Relaxed point defects in MnNSc (P4/mmm)

Each is one defect in a periodic cell, named by the atoms that it adds and removes. Nearby atoms may have rearranged, and its site needn't be the most stable one. Unless it was free, the lattice is the bulk crystal's, which may come from another functional.

One N vacancy (Mn40N39Sc40, net moment 27 μB), relaxed in r2SCAN:
119
Lattice="6.3509 6.3509 0 -6.3509 6.3509 0 0 0 18.5556" pbc="T T T"
Mn 0 0 0.004
Mn -3.175 3.175 0.003
Mn 0 3.18 0
Mn 3.175 3.175 0.003
Mn -3.171 6.351 0
Mn 0 6.351 0.003
Mn 3.171 6.351 0
Mn 0 9.522 0
Mn -1.589 1.589 1.52
Mn 1.589 1.589 1.52
Mn -4.762 4.762 1.52
Mn -1.588 4.763 1.521
Mn 1.588 4.763 1.521
Mn 4.762 4.762 1.52
Mn -1.588 7.939 1.521
Mn 1.588 7.939 1.521
Mn 0 0 2.78
Mn -3.175 3.175 2.779
Mn 0 3.174 2.778
Mn 3.175 3.175 2.779
Mn -3.177 6.351 2.778
Mn 0 6.351 2.777
Mn 3.177 6.351 2.778
Mn 0 9.528 2.778
N 0 0 4.763
Sc -1.588 1.588 4.841
Sc 1.588 1.588 4.841
N -3.175 3.175 4.76
N 0 3.175 4.758
N 3.175 3.175 4.76
Sc -4.763 4.763 4.841
Sc -1.588 4.763 4.844
Sc 1.588 4.763 4.844
Sc 4.763 4.763 4.841
N -3.175 6.351 4.758
N 0 6.351 4.758
N 3.175 6.351 4.758
Sc -1.588 7.939 4.844
Sc 1.588 7.939 4.844
N 0 9.526 4.758
Sc 0 0 7.04
N -1.588 1.588 7.007
N 1.588 1.588 7.007
Sc -3.175 3.175 7.046
Sc 3.175 3.175 7.046
N -4.763 4.763 7.007
N -1.587 4.764 7.004
N 1.587 4.764 7.004
N 4.763 4.763 7.007
N -1.587 7.938 7.004
N 1.587 7.938 7.004
Sc 0 3.177 7.051
Sc -3.174 6.351 7.051
Sc 0 6.351 7.054
Sc 3.174 6.351 7.051
Sc 0 9.525 7.051
N 0 0 9.276
Sc -1.596 1.596 9.26
Sc 1.596 1.596 9.26
N -3.175 3.175 9.27
N 0 3.174 9.267
N 3.175 3.175 9.27
Sc -4.755 4.755 9.26
Sc -1.587 4.764 9.278
Sc 1.587 4.764 9.278
Sc 4.755 4.755 9.26
N -3.177 6.351 9.267
N 0 6.351 9.271
N 3.177 6.351 9.267
Sc -1.587 7.938 9.278
Sc 1.587 7.938 9.278
N 0 9.528 9.267
Sc 0 0 11.392
N -1.579 1.579 11.545
N 1.579 1.579 11.545
Sc -3.175 3.175 11.489
Sc 0 3.17 11.501
Sc 3.175 3.175 11.489
N -4.772 4.772 11.545
N -1.588 4.763 11.535
N 1.588 4.763 11.535
N 4.772 4.772 11.545
Sc -3.181 6.351 11.501
Sc 0 6.351 11.496
Sc 3.181 6.351 11.501
N -1.588 7.939 11.535
N 1.588 7.939 11.535
Sc 0 9.531 11.501
Sc -1.641 1.641 13.721
Sc 1.641 1.641 13.721
Sc -4.71 4.71 13.721
Sc 4.71 4.71 13.721
Sc -1.58 4.771 13.714
Sc 1.58 4.771 13.714
Sc -1.58 7.931 13.714
Sc 1.58 7.931 13.714
N -3.175 3.175 13.766
N 0 3.158 13.77
N 3.175 3.175 13.766
N -3.192 6.351 13.77
N 0 6.351 13.78
N 3.192 6.351 13.77
N 0 9.543 13.77
Mn 0 3.139 15.728
Mn -3.175 3.175 15.749
Mn 3.175 3.175 15.749
Mn -3.212 6.351 15.728
Mn 0 6.351 15.738
Mn 3.212 6.351 15.728
Mn 0 9.563 15.728
Mn 0 0 15.75
Mn -1.592 1.592 17.146
Mn 1.592 1.592 17.146
Mn -4.759 4.759 17.146
Mn -1.585 4.766 17.134
Mn 1.585 4.766 17.134
Mn 4.759 4.759 17.146
Mn -1.585 7.935 17.134
Mn 1.585 7.935 17.134
